Relaxed point defects in SrLu2Se4 (Pnma)

Each is one defect in a periodic cell, named by the atoms that it adds and removes. Nearby atoms may have rearranged, and its site needn't be the most stable one. Unless it was free, the lattice is the bulk crystal's, which may come from another functional.

One Se vacancy (Lu24Se47Sr12, charge +2), loosely relaxed in r2SCAN+rVV10:
83
Lattice="0 -12.1406 0 -12.4088 0 0 0 0 -14.6516" pbc="T T T"
Se -4.611 -11.129 -14.234
Se -4.604 -7.078 -14.236
Se -4.604 -3.041 -14.236
Se -1.132 -11.127 -13.533
Se -1.136 -7.093 -13.458
Se -1.135 -3.022 -13.457
Lu -7.229 -11.128 -13.269
Lu -7.216 -7.071 -13.254
Lu -7.217 -3.046 -13.253
Lu -11.655 -9.111 -13.042
Lu -11.66 -5.057 -13.007
Lu -11.656 -1.002 -13.041
Sr -3.266 -9.097 -12.257
Sr -3.268 -1.023 -12.257
Se -9.855 -11.129 -12.227
Se -9.859 -7.071 -12.237
Sr -3.253 -5.061 -12.201
Se -9.859 -3.044 -12.238
Se -6.557 -9.102 -11.518
Se -6.529 -5.058 -11.502
Se -6.556 -1.012 -11.519
Se -0.216 -9.191 -10.396
Se -0.306 -5.059 -10.443
Se -0.211 -0.925 -10.392
Sr -9.341 -9.03 -9.918
Sr -9.341 -1.09 -9.916
Se -3.796 -11.129 -9.845
Se -3.65 -7.123 -9.759
Sr -9.429 -5.058 -9.788
Se -3.65 -2.995 -9.758
Lu -5.535 -9.071 -8.958
Lu -5.419 -5.059 -8.958
Lu -5.534 -1.046 -8.958
Lu -1.32 -11.129 -8.847
Lu -1.008 -7.098 -8.755
Lu -1.007 -3.019 -8.755
Se -7.346 -7.051 -8.452
Se -7.345 -3.066 -8.452
Se -7.538 -11.129 -8.411
Se -10.791 -7.153 -7.742
Se -10.791 -2.967 -7.74
Se -1.485 -9.181 -6.883
Se -1.562 -5.058 -6.904
Se -1.484 -0.937 -6.883
Se -5.068 -9.117 -6.249
Se -5.065 -5.06 -6.22
Se -5.068 -1.003 -6.249
Lu -11.338 -5.06 -5.96
Lu -6.945 -11.129 -5.697
Lu -11.408 -8.913 -5.691
Lu -6.952 -7.073 -5.708
Lu -6.952 -3.044 -5.709
Lu -11.409 -1.206 -5.689
Sr -2.998 -11.129 -4.865
Se -8.759 -9.114 -4.901
Sr -2.989 -7.077 -4.884
Se -8.74 -5.058 -4.876
Sr -2.99 -3.04 -4.885
Se -8.76 -1.004 -4.902
Se -12 -11.129 -4.221
Se -12.094 -6.964 -4.106
Se -12.096 -3.156 -4.107
Se -5.864 -11.129 -3.17
Se -5.861 -7.092 -3.179
Se -5.863 -3.03 -3.179
Se -2.527 -9.109 -2.469
Se -2.527 -1.01 -2.47
Sr -9.163 -11.127 -2.428
Sr -9.17 -7.067 -2.413
Se -2.555 -5.059 -2.442
Sr -9.168 -3.046 -2.412
Lu -0.741 -11.131 -1.627
Lu -0.803 -7.078 -1.542
Lu -0.803 -3.041 -1.542
Lu -5.169 -9.104 -1.443
Lu -5.184 -5.06 -1.448
Lu -5.169 -1.014 -1.444
Se -11.292 -9.094 -1.127
Se -11.31 -5.06 -1.075
Se -11.292 -1.027 -1.127
Se -7.787 -9.099 -0.456
Se -7.795 -5.059 -0.451
Se -7.787 -1.016 -0.455

One Lu vacancy (Lu23Se48Sr12, charge -3), relaxed in r2SCAN+rVV10:
83
Lattice="0 -12.1406 0 -12.4088 0 0 0 0 -14.6516" pbc="T T T"
Se -4.606 -11.13 -14.17
Se -4.606 -7.091 -14.207
Se -4.607 -3.028 -14.208
Se -1.131 -11.126 -13.557
Se -1.132 -7.081 -13.538
Se -1.133 -3.036 -13.538
Lu -7.226 -11.127 -13.216
Lu -7.217 -7.088 -13.236
Lu -7.217 -3.03 -13.236
Lu -11.663 -9.107 -13.039
Lu -11.663 -5.057 -13.019
Lu -11.665 -1.006 -13.04
Se -9.873 -11.129 -12.207
Sr -3.257 -9.108 -12.182
Se -9.868 -7.087 -12.204
Sr -3.252 -5.061 -12.198
Se -9.87 -3.028 -12.204
Sr -3.256 -1.014 -12.182
Se -6.525 -9.083 -11.505
Se -6.555 -5.059 -11.491
Se -6.526 -1.03 -11.508
Se -0.35 -9.114 -10.494
Se -0.359 -5.059 -10.487
Se -0.349 -1.004 -10.494
Se -3.646 -11.129 -9.757
Se -3.68 -7.09 -9.788
Sr -9.423 -5.059 -9.764
Se -3.681 -3.029 -9.787
Sr -9.372 -9.138 -9.74
Sr -9.37 -0.981 -9.74
Lu -5.503 -9.171 -8.855
Lu -5.448 -5.06 -8.914
Lu -5.503 -0.947 -8.859
Lu -1.008 -11.129 -8.716
Lu -1.053 -7.101 -8.749
Lu -1.053 -3.018 -8.749
Se -7.346 -11.128 -8.457
Se -7.345 -7.069 -8.452
Se -7.343 -3.047 -8.45
Se -10.804 -11.129 -7.766
Se -10.835 -7.076 -7.791
Se -10.835 -3.042 -7.792
Se -1.541 -9.11 -6.877
Se -1.585 -5.059 -6.905
Se -1.541 -1.007 -6.877
Se -5.012 -9.001 -6.219
Se -5.107 -5.058 -6.189
Se -5.012 -1.116 -6.221
Lu -11.298 -9.102 -5.872
Lu -11.35 -5.058 -5.902
Lu -11.298 -1.015 -5.871
Lu -6.951 -7.173 -5.694
Lu -6.951 -2.941 -5.692
Sr -3.211 -11.129 -4.94
Sr -3.004 -7.082 -4.916
Se -8.738 -5.059 -4.885
Sr -3.003 -3.035 -4.917
Se -8.786 -9.008 -4.833
Se -8.787 -1.106 -4.83
Se -12.051 -11.129 -4.177
Se -12.126 -7.06 -4.188
Se -12.128 -3.056 -4.188
Se -5.846 -11.128 -3.168
Se -5.856 -7.074 -3.127
Se -5.852 -3.048 -3.127
Sr -9.003 -11.125 -2.66
Sr -9.19 -7.081 -2.482
Sr -9.189 -3.033 -2.482
Se -2.535 -9.114 -2.448
Se -2.542 -5.06 -2.424
Se -2.534 -1.005 -2.448
Lu -0.721 -11.131 -1.663
Lu -0.751 -7.098 -1.638
Lu -0.751 -3.023 -1.637
Lu -5.188 -9.162 -1.46
Lu -5.188 -0.954 -1.463
Lu -5.172 -5.06 -1.414
Se -11.265 -9.107 -1.122
Se -11.286 -5.06 -1.109
Se -11.264 -1.015 -1.123
Se -7.796 -9.108 -0.435
Se -7.798 -5.058 -0.437
Se -7.796 -1.007 -0.434

One Lu vacancy (Lu23Se48Sr12, charge -2, atomic moments summing to 0.7 μB), relaxed in r2SCAN+rVV10:
83
Lattice="0 -12.1406 0 -12.4088 0 0 0 0 -14.6516" pbc="T T T"
Se -4.611 -11.129 -14.172
Se -4.615 -7.101 -14.202
Se -4.614 -3.02 -14.204
Se -1.13 -11.128 -13.555
Se -1.134 -7.081 -13.534
Se -1.134 -3.033 -13.533
Lu -7.236 -11.129 -13.233
Lu -7.226 -7.089 -13.231
Lu -7.224 -3.026 -13.231
Lu -11.663 -9.107 -13.045
Lu -11.665 -5.057 -13.026
Lu -11.662 -1.007 -13.042
Se -9.873 -11.128 -12.201
Sr -3.248 -9.109 -12.189
Se -9.87 -7.084 -12.203
Sr -3.25 -5.06 -12.208
Se -9.869 -3.031 -12.204
Sr -3.249 -1.011 -12.189
Se -6.532 -9.106 -11.494
Se -6.552 -5.057 -11.497
Se -6.53 -1.01 -11.495
Se -0.35 -9.111 -10.491
Se -0.356 -5.06 -10.488
Se -0.349 -1.003 -10.49
Se -3.646 -11.127 -9.754
Sr -9.406 -9.117 -9.751
Se -3.669 -7.078 -9.79
Sr -9.425 -5.058 -9.764
Se -3.673 -3.033 -9.786
Sr -9.402 -0.999 -9.751
Lu -5.458 -9.131 -8.863
Lu -5.451 -5.06 -8.922
Lu -5.461 -0.981 -8.867
Lu -1.047 -3.026 -8.752
Lu -1.009 -11.126 -8.722
Lu -1.046 -7.094 -8.745
Se -7.325 -11.121 -8.523
Se -7.341 -7.075 -8.452
Se -7.34 -3.037 -8.451
Se -10.79 -11.134 -7.757
Se -10.831 -7.077 -7.785
Se -10.834 -3.042 -7.786
Se -1.552 -9.11 -6.876
Se -1.591 -5.056 -6.902
Se -1.561 -1.005 -6.877
Se -5.027 -9.019 -6.217
Se -5.104 -5.062 -6.195
Se -5.014 -1.094 -6.212
Lu -11.298 -9.096 -5.863
Lu -11.359 -5.061 -5.903
Lu -11.303 -1.025 -5.867
Lu -6.966 -7.16 -5.689
Lu -6.962 -2.962 -5.691
Sr -3.177 -11.123 -4.918
Sr -2.997 -7.08 -4.9
Se -8.743 -5.058 -4.889
Sr -2.995 -3.039 -4.898
Se -8.784 -9.016 -4.836
Se -8.781 -1.105 -4.843
Se -12.054 -11.133 -4.183
Se -12.128 -7.06 -4.185
Se -12.123 -3.058 -4.184
Se -5.853 -11.133 -3.182
Se -5.854 -7.072 -3.128
Se -5.857 -3.048 -3.129
Sr -9.017 -11.127 -2.657
Sr -9.188 -7.083 -2.48
Sr -9.185 -3.035 -2.477
Se -2.535 -9.112 -2.446
Se -2.546 -5.06 -2.416
Se -2.535 -1.007 -2.446
Lu -0.719 -11.13 -1.661
Lu -0.75 -7.095 -1.631
Lu -0.751 -3.026 -1.628
Lu -5.187 -9.162 -1.463
Lu -5.185 -0.957 -1.46
Lu -5.174 -5.06 -1.41
Se -11.264 -9.106 -1.125
Se -11.282 -5.06 -1.112
Se -11.265 -1.017 -1.124
Se -7.796 -9.109 -0.436
Se -7.797 -5.058 -0.427
Se -7.797 -1.008 -0.438

One interstitial Se atom (Lu24Se49Sr12, charge -2), loosely relaxed in r2SCAN+rVV10:
85
Lattice="0 -12.1406 0 -12.4088 0 0 0 0 -14.6516" pbc="T T T"
Se -4.624 -11.1 -14.287
Se -4.623 -7.113 -14.288
Se -4.616 -3.036 -14.339
Se -1.097 -11.099 -13.598
Se -1.094 -7.111 -13.599
Se -1.11 -3.033 -13.598
Lu -7.227 -11.134 -13.266
Lu -7.227 -7.075 -13.265
Lu -7.186 -3.035 -13.241
Lu -11.623 -9.105 -13.057
Lu -11.668 -5.051 -13.019
Lu -11.667 -1.014 -13.019
Sr -3.209 -5.139 -12.437
Sr -3.212 -0.936 -12.434
Se -9.854 -3.033 -12.252
Se -9.859 -11.136 -12.237
Sr -3.213 -9.107 -12.243
Se -9.861 -7.074 -12.237
Se -6.505 -9.104 -11.559
Se -6.57 -5.085 -11.537
Se -6.573 -0.982 -11.535
Se -0.31 -9.107 -10.518
Se -0.38 -5.029 -10.501
Se -3.722 -3.038 -10.543
Se -0.378 -1.042 -10.501
Se -3.622 -11.135 -9.839
Sr -9.369 -9.105 -9.808
Se -3.621 -7.076 -9.842
Sr -9.413 -5.048 -9.791
Sr -9.412 -1.021 -9.788
Lu -5.424 -9.104 -8.986
Lu -5.291 -4.939 -8.975
Lu -5.291 -1.133 -8.977
Lu -1.002 -11.14 -8.787
Lu -1.002 -7.073 -8.789
Lu -1.419 -3.035 -8.762
Se -7.288 -11.144 -8.546
Se -7.289 -7.063 -8.549
Se -7.369 -3.036 -8.506
Se -10.961 -3.035 -7.873
Se -10.769 -11.1 -7.805
Se -10.769 -7.112 -7.808
Se -3.913 -3.035 -7.573
Se -1.589 -9.106 -6.922
Se -1.487 -5.182 -6.833
Se -1.485 -0.891 -6.831
Se -5.125 -9.107 -6.249
Se -5.153 -5.387 -6.143
Se -5.163 -0.681 -6.147
Lu -11.298 -5.042 -5.971
Lu -11.296 -1.028 -5.968
Lu -11.398 -9.105 -5.931
Lu -7.094 -11.06 -5.799
Lu -7.091 -7.147 -5.802
Lu -6.64 -3.036 -5.847
Se -8.683 -5.002 -4.951
Sr -3.004 -11.093 -4.911
Sr -3 -7.121 -4.911
Se -8.682 -1.068 -4.947
Se -8.824 -9.103 -4.823
Sr -2.841 -3.036 -4.83
Se -12.002 -11.144 -4.193
Se -12.001 -7.065 -4.193
Se -12.005 -3.036 -4.196
Se -5.922 -11.103 -3.183
Se -5.925 -7.11 -3.182
Se -5.779 -3.037 -3.233
Sr -9.149 -11.152 -2.477
Se -2.526 -9.107 -2.462
Sr -9.15 -7.054 -2.475
Sr -9.118 -3.034 -2.537
Se -2.507 -5.08 -2.446
Se -2.506 -0.994 -2.446
Lu -0.697 -11.124 -1.681
Lu -0.698 -7.091 -1.682
Lu -0.689 -3.037 -1.656
Lu -5.207 -9.106 -1.49
Lu -5.181 -5.079 -1.5
Lu -5.181 -0.992 -1.5
Se -11.239 -9.107 -1.146
Se -11.243 -5.06 -1.123
Se -11.242 -1.014 -1.123
Se -7.81 -9.103 -0.464
Se -7.776 -5.044 -0.485
Se -7.776 -1.025 -0.485

One interstitial Se atom (Lu24Se49Sr12, charge -1, atomic moments summing to 0.6 μB), relaxed in r2SCAN+rVV10:
85
Lattice="0 -12.1406 0 -12.4088 0 0 0 0 -14.6516" pbc="T T T"
Se -4.623 -11.103 -14.279
Se -4.622 -7.112 -14.28
Se -4.618 -3.038 -14.304
Se -1.094 -11.098 -13.594
Se -1.093 -7.112 -13.595
Se -1.104 -3.035 -13.592
Lu -7.232 -11.129 -13.264
Lu -7.231 -7.082 -13.264
Lu -7.208 -3.035 -13.24
Lu -11.617 -9.104 -13.063
Lu -11.649 -1.011 -13.05
Lu -11.648 -5.057 -13.05
Sr -3.185 -5.16 -12.438
Sr -3.185 -0.917 -12.436
Se -9.859 -11.129 -12.232
Sr -3.21 -9.108 -12.24
Se -9.858 -7.082 -12.232
Se -9.863 -3.034 -12.246
Se -6.516 -9.105 -11.543
Se -6.59 -5.088 -11.533
Se -6.591 -0.98 -11.53
Se -3.769 -3.041 -10.551
Se -0.315 -9.107 -10.524
Se -0.345 -5.05 -10.516
Se -0.346 -1.02 -10.517
Se -3.625 -11.146 -9.832
Sr -9.373 -9.104 -9.799
Se -3.626 -7.067 -9.833
Sr -9.412 -5.054 -9.797
Sr -9.413 -1.016 -9.796
Lu -5.415 -9.105 -8.987
Lu -5.356 -4.977 -8.994
Lu -5.363 -1.084 -8.995
Lu -0.999 -11.128 -8.785
Lu -1 -7.083 -8.788
Lu -1.161 -3.034 -8.785
Se -7.285 -11.14 -8.501
Se -7.281 -7.066 -8.505
Se -7.353 -3.035 -8.482
Se -3.758 -3.02 -7.916
Se -10.771 -11.114 -7.81
Se -10.772 -7.097 -7.811
Se -10.876 -3.035 -7.828
Se -1.575 -9.104 -6.919
Se -1.483 -5.163 -6.849
Se -1.479 -0.906 -6.845
Se -5.079 -9.106 -6.244
Se -5.147 -5.181 -6.131
Se -5.15 -0.89 -6.128
Lu -11.367 -9.106 -5.943
Lu -11.322 -5.06 -5.941
Lu -11.32 -1.01 -5.94
Lu -7.004 -11.091 -5.761
Lu -7.004 -7.117 -5.765
Lu -6.925 -3.035 -5.745
Sr -2.988 -11.117 -4.918
Se -8.77 -9.104 -4.864
Sr -2.988 -7.094 -4.919
Se -8.723 -5.049 -4.895
Sr -2.931 -3.036 -4.902
Se -8.722 -1.02 -4.892
Se -12.012 -11.121 -4.191
Se -12.013 -7.09 -4.194
Se -12.033 -3.035 -4.203
Se -5.892 -11.111 -3.184
Se -5.897 -7.104 -3.184
Se -5.856 -3.038 -3.195
Sr -9.162 -11.133 -2.467
Se -2.528 -9.107 -2.479
Sr -9.161 -7.074 -2.466
Se -2.525 -5.065 -2.472
Sr -9.159 -3.034 -2.473
Se -2.525 -1.008 -2.472
Lu -0.718 -11.129 -1.681
Lu -0.718 -7.087 -1.682
Lu -0.717 -3.037 -1.666
Lu -5.19 -9.106 -1.485
Lu -5.186 -5.07 -1.489
Lu -5.185 -1.004 -1.489
Se -11.254 -9.107 -1.152
Se -11.258 -5.061 -1.143
Se -11.257 -1.013 -1.143
Se -7.801 -9.105 -0.469
Se -7.786 -5.053 -0.472
Se -7.785 -1.017 -0.473

One interstitial Sr atom (Lu24Se48Sr13, charge +2), relaxed in r2SCAN+rVV10:
85
Lattice="0 -12.1406 0 -12.4088 0 0 0 0 -14.6516" pbc="T T T"
Sr -9.873 -3.036 -14.643
Se -4.655 -11.135 -14.24
Se -4.656 -7.078 -14.241
Se -4.493 -3.036 -14.244
Se -1.218 -11.072 -13.527
Se -1.217 -7.135 -13.526
Se -1.028 -3.033 -13.518
Lu -7.258 -11.103 -13.235
Lu -7.258 -7.107 -13.233
Lu -6.937 -3.035 -13.057
Lu -11.671 -9.103 -13.004
Lu -11.821 -5.229 -12.863
Lu -11.823 -0.835 -12.865
Se -9.886 -11.129 -12.179
Sr -3.319 -9.107 -12.198
Se -9.886 -7.081 -12.178
Sr -3.258 -5.085 -12.181
Sr -3.258 -0.991 -12.182
Se -9.84 -3.035 -11.894
Se -6.573 -9.104 -11.503
Se -6.504 -5.139 -11.476
Se -6.507 -0.929 -11.476
Se -0.366 -9.105 -10.47
Se -0.41 -5.062 -10.408
Se -0.41 -1.01 -10.409
Se -3.669 -11.115 -9.764
Se -3.668 -7.098 -9.764
Se -3.682 -3.036 -9.786
Sr -9.461 -9.106 -9.731
Sr -9.437 -5.093 -9.644
Sr -9.436 -0.978 -9.644
Lu -5.463 -9.106 -8.948
Lu -5.428 -5.078 -8.929
Lu -5.429 -0.994 -8.929
Lu -1.061 -11.092 -8.71
Lu -1.061 -7.118 -8.71
Lu -1.091 -3.036 -8.685
Se -7.334 -11.117 -8.45
Se -7.315 -3.036 -8.497
Se -7.335 -7.093 -8.449
Se -10.852 -11.113 -7.74
Se -10.853 -7.098 -7.74
Se -10.868 -3.036 -7.749
Se -1.625 -5.067 -6.856
Se -1.625 -1.004 -6.857
Se -1.606 -9.104 -6.838
Se -5.064 -9.106 -6.216
Se -5.072 -5.079 -6.207
Se -5.071 -0.993 -6.207
Lu -11.393 -9.105 -5.866
Lu -11.427 -5.069 -5.904
Lu -11.428 -1.002 -5.905
Lu -6.891 -3.035 -5.816
Lu -6.951 -11.091 -5.728
Lu -6.952 -7.12 -5.727
Se -8.74 -5.093 -5.041
Se -8.741 -0.975 -5.044
Sr -3.001 -11.126 -4.895
Se -8.757 -9.105 -4.872
Sr -3 -7.083 -4.894
Sr -3.001 -3.035 -4.903
Se -12.076 -11.137 -4.14
Se -12.077 -7.074 -4.139
Se -12.028 -3.035 -4.128
Se -5.918 -11.145 -3.157
Se -5.918 -7.069 -3.154
Se -5.874 -3.036 -3.202
Sr -9.059 -3.03 -2.977
Sr -9.205 -11.124 -2.468
Se -2.618 -9.107 -2.477
Sr -9.206 -7.08 -2.469
Se -2.553 -5.064 -2.481
Se -2.555 -1.008 -2.481
Lu -0.831 -11.066 -1.635
Lu -0.832 -7.148 -1.633
Lu -0.848 -3.036 -1.639
Lu -5.153 -5.064 -1.468
Lu -5.155 -1.007 -1.468
Lu -5.242 -9.106 -1.437
Se -11.323 -9.106 -1.101
Se -11.38 -5.164 -1.1
Se -11.379 -0.909 -1.101
Se -7.857 -9.104 -0.445
Se -7.749 -4.997 -0.43
Se -7.751 -1.074 -0.43

One interstitial Lu atom (Lu25Se48Sr12, charge +3), relaxed in r2SCAN+rVV10:
85
Lattice="0 -12.1406 0 -12.4088 0 0 0 0 -14.6516" pbc="T T T"
Se -4.63 -11.277 -14.247
Se -4.585 -7.083 -14.2
Se -4.631 -2.885 -14.244
Se -1.165 -11.161 -13.584
Se -1.162 -3.002 -13.586
Se -1.149 -7.082 -13.543
Lu -7.281 -11.135 -13.173
Lu -7.204 -7.082 -13.22
Lu -7.283 -3.028 -13.172
Lu -11.651 -9.043 -12.997
Lu -11.65 -5.12 -12.995
Lu -11.578 -1.009 -13.024
Se -9.898 -11.109 -12.19
Sr -3.272 -9.108 -12.152
Se -9.854 -7.083 -12.202
Sr -3.271 -5.062 -12.151
Se -9.899 -3.053 -12.189
Sr -3.292 -1.017 -11.598
Se -6.514 -9.124 -11.503
Se -6.514 -5.038 -11.503
Se -6.545 -1.01 -11.448
Se -0.403 -9.132 -10.52
Se -0.403 -5.031 -10.519
Se -0.368 -1.015 -10.496
Sr -9.452 -9.103 -9.754
Se -3.698 -7.083 -9.77
Sr -9.451 -5.063 -9.755
Sr -9.449 -1.012 -9.748
Se -3.7 -11.089 -9.579
Se -3.698 -3.076 -9.573
Lu -5.502 -9.071 -8.909
Lu -5.502 -5.095 -8.911
Lu -1.064 -7.081 -8.779
Lu -5.553 -1.012 -8.822
Lu -1.011 -11.121 -8.716
Lu -1.01 -3.045 -8.713
Se -7.377 -11.11 -8.447
Se -7.389 -7.081 -8.442
Se -7.377 -3.053 -8.446
Se -10.81 -11.115 -7.779
Se -10.851 -7.083 -7.817
Se -10.81 -3.05 -7.778
Se -1.585 -9.084 -6.895
Se -1.585 -5.081 -6.893
Se -1.573 -1.012 -6.873
Se -5.108 -9.092 -6.194
Se -5.109 -5.074 -6.194
Se -5.119 -1.011 -6.137
Lu -11.337 -1.011 -5.958
Lu -11.375 -9.065 -5.93
Lu -11.374 -5.101 -5.93
Lu -7.015 -11.109 -5.726
Lu -6.986 -7.083 -5.708
Lu -7.013 -3.053 -5.726
Sr -3.01 -11.085 -4.991
Sr -3.01 -3.078 -4.992
Se -8.77 -9.092 -4.866
Sr -2.981 -7.082 -4.91
Se -8.768 -5.071 -4.868
Se -8.752 -1.011 -4.847
Se -12.053 -11.132 -4.239
Se -12.056 -7.082 -4.158
Se -12.053 -3.031 -4.241
Se -5.905 -11.04 -3.182
Se -5.86 -7.084 -3.15
Se -5.9 -3.125 -3.182
Se -2.59 -1.012 -2.567
Sr -9.185 -11.1 -2.465
Se -2.537 -9.114 -2.464
Se -2.537 -5.052 -2.464
Sr -9.185 -3.059 -2.466
Sr -9.12 -7.079 -2.435
Lu -0.596 -10.961 -1.778
Lu -0.595 -3.207 -1.781
Lu -0.764 -7.084 -1.639
Lu -5.57 -1.011 -1.604
Lu -5.159 -9.069 -1.429
Lu -5.159 -5.097 -1.43
Se -11.228 -9.062 -1.079
Se -11.228 -5.105 -1.078
Se -11.377 -1.013 -1.139
Se -7.752 -9.131 -0.411
Se -7.752 -5.03 -0.41
Se -7.97 -1.011 -0.389
Lu -2.655 -1.012 -0.007

One interstitial Lu atom (Lu25Se48Sr12, charge +2, atomic moments summing to 0.6 μB), relaxed in r2SCAN+rVV10:
85
Lattice="0 -12.1406 0 -12.4088 0 0 0 0 -14.6516" pbc="T T T"
Se -4.626 -11.243 -14.215
Se -4.595 -7.083 -14.199
Se -4.625 -2.921 -14.222
Se -1.167 -11.124 -13.6
Se -1.17 -3.036 -13.599
Se -1.151 -7.082 -13.538
Lu -7.281 -11.137 -13.182
Lu -7.215 -7.082 -13.214
Lu -7.279 -3.026 -13.185
Lu -11.661 -9.066 -13.013
Lu -11.663 -5.094 -13.01
Lu -11.651 -1.01 -13.037
Se -9.901 -11.127 -12.194
Sr -3.267 -9.107 -12.166
Se -9.868 -7.08 -12.212
Sr -3.266 -5.067 -12.166
Se -9.898 -3.038 -12.199
Sr -3.297 -1.019 -11.619
Se -6.529 -9.121 -11.495
Se -6.527 -5.039 -11.495
Se -6.543 -1.011 -11.449
Se -0.404 -9.132 -10.514
Se -0.404 -5.033 -10.512
Se -0.389 -1.013 -10.491
Sr -9.457 -9.107 -9.779
Se -3.7 -7.083 -9.769
Sr -9.451 -5.059 -9.779
Sr -9.451 -1.013 -9.77
Se -3.701 -11.092 -9.585
Se -3.701 -3.075 -9.579
Lu -5.505 -9.073 -8.914
Lu -5.507 -5.094 -8.914
Lu -1.064 -7.082 -8.779
Lu -5.555 -1.012 -8.827
Lu -1.015 -11.121 -8.715
Lu -1.015 -3.043 -8.714
Se -7.379 -11.111 -8.435
Se -7.391 -7.082 -8.432
Se -7.38 -3.051 -8.435
Se -10.814 -11.118 -7.783
Se -10.85 -7.083 -7.82
Se -10.814 -3.047 -7.783
Se -1.589 -9.085 -6.893
Se -1.588 -5.079 -6.893
Se -1.582 -1.012 -6.871
Se -5.105 -9.094 -6.198
Se -5.105 -5.071 -6.197
Se -5.114 -1.012 -6.144
Lu -11.35 -1.011 -5.954
Lu -11.374 -9.066 -5.933
Lu -11.373 -5.098 -5.932
Lu -7.009 -11.112 -5.71
Lu -6.979 -7.082 -5.695
Lu -7.009 -3.05 -5.71
Sr -3.008 -11.087 -4.973
Sr -3.006 -3.074 -4.975
Se -8.768 -9.092 -4.869
Sr -2.982 -7.081 -4.899
Se -8.768 -5.072 -4.871
Se -8.759 -1.01 -4.857
Se -12.048 -11.125 -4.24
Se -12.061 -7.082 -4.163
Se -12.046 -3.039 -4.239
Se -5.895 -11.053 -3.177
Se -5.898 -3.114 -3.176
Se -5.856 -7.084 -3.136
Se -2.541 -1.013 -2.597
Sr -9.171 -11.109 -2.454
Se -2.537 -9.109 -2.463
Se -2.536 -5.057 -2.464
Sr -9.173 -3.05 -2.456
Sr -9.123 -7.079 -2.43
Lu -0.61 -10.976 -1.768
Lu -0.614 -3.188 -1.768
Lu -0.762 -7.082 -1.625
Lu -5.477 -1.013 -1.563
Lu -5.157 -9.087 -1.415
Lu -5.155 -5.08 -1.414
Se -11.224 -9.066 -1.096
Se -11.224 -5.098 -1.096
Se -11.358 -1.013 -1.14
Se -7.756 -9.126 -0.411
Se -7.753 -5.039 -0.411
Se -7.929 -1.01 -0.396
Lu -2.659 -1.009 -0.008

Se in place of one Sr atom (Lu24Se49Sr11, charge +2), relaxed in r2SCAN+rVV10:
84
Lattice="0 -12.1406 0 -12.4088 0 0 0 0 -14.6516" pbc="T T T"
Se -4.579 -7.104 -14.277
Se -4.581 -3.013 -14.279
Se -4.634 -11.133 -14.225
Se -1.133 -7.092 -13.588
Se -1.129 -3.025 -13.593
Se -1.149 -11.128 -13.49
Lu -7.235 -11.127 -13.178
Lu -7.228 -7.076 -13.236
Lu -7.227 -3.045 -13.233
Lu -11.658 -9.094 -12.994
Lu -11.668 -5.058 -13
Lu -11.659 -1.018 -12.996
Se -9.874 -11.128 -12.211
Sr -3.251 -9.105 -12.192
Se -9.855 -7.078 -12.23
Sr -3.223 -5.06 -12.218
Se -9.859 -3.039 -12.233
Sr -3.25 -1.019 -12.188
Se -6.545 -9.085 -11.507
Se -6.49 -5.06 -11.546
Se -6.542 -1.029 -11.51
Se -0.349 -9.112 -10.481
Se -0.349 -5.061 -10.493
Se -0.35 -1.012 -10.479
Se -3.676 -11.127 -9.799
Sr -9.435 -9.108 -9.772
Se -3.667 -7.08 -9.785
Sr -9.426 -5.061 -9.78
Se -3.664 -3.04 -9.781
Sr -9.432 -1.012 -9.775
Lu -5.449 -9.105 -8.938
Lu -5.448 -5.06 -8.948
Lu -5.445 -1.01 -8.942
Lu -1.054 -7.094 -8.755
Lu -1.048 -3.031 -8.753
Lu -1.074 -11.128 -8.725
Se -7.344 -11.129 -8.474
Se -7.349 -7.073 -8.482
Se -7.341 -3.041 -8.482
Se -10.822 -7.078 -7.773
Se -10.82 -3.041 -7.774
Se -10.834 -11.131 -7.749
Se -1.607 -9.115 -6.88
Se -1.595 -5.06 -6.891
Se -1.608 -1.003 -6.875
Se -5.098 -9.095 -6.22
Se -5.108 -5.06 -6.21
Se -5.1 -1.029 -6.22
Lu -11.409 -9.073 -5.968
Lu -11.404 -1.047 -5.966
Lu -11.388 -5.06 -5.912
Lu -6.911 -11.128 -5.773
Lu -6.979 -7.103 -5.75
Lu -6.986 -3.023 -5.745
Sr -3.004 -7.116 -4.978
Sr -3.007 -3.011 -4.981
Se -8.761 -5.063 -4.887
Se -8.774 -9.178 -4.834
Se -8.771 -0.942 -4.834
Se -12.388 -11.134 -4.198
Se -12.066 -7.1 -4.178
Se -12.065 -3.017 -4.176
Se -2.723 -11.171 -4.079
Se -5.504 -11.133 -3.287
Se -5.857 -7.108 -3.18
Se -5.856 -3.015 -3.181
Se -2.605 -9.235 -2.475
Sr -9.115 -7.081 -2.486
Se -2.508 -5.063 -2.477
Sr -9.116 -3.036 -2.49
Se -2.606 -0.891 -2.468
Sr -9.188 -11.13 -2.409
Lu -0.644 -7.007 -1.644
Lu -0.638 -3.134 -1.646
Lu -0.638 -11.128 -1.469
Lu -5.17 -5.06 -1.479
Lu -5.286 -9.099 -1.383
Lu -5.301 -1.021 -1.382
Se -11.27 -9.106 -1.127
Se -11.204 -5.067 -1.11
Se -11.275 -1.02 -1.13
Se -7.834 -9.136 -0.457
Se -7.767 -5.059 -0.463
Se -7.841 -0.984 -0.45
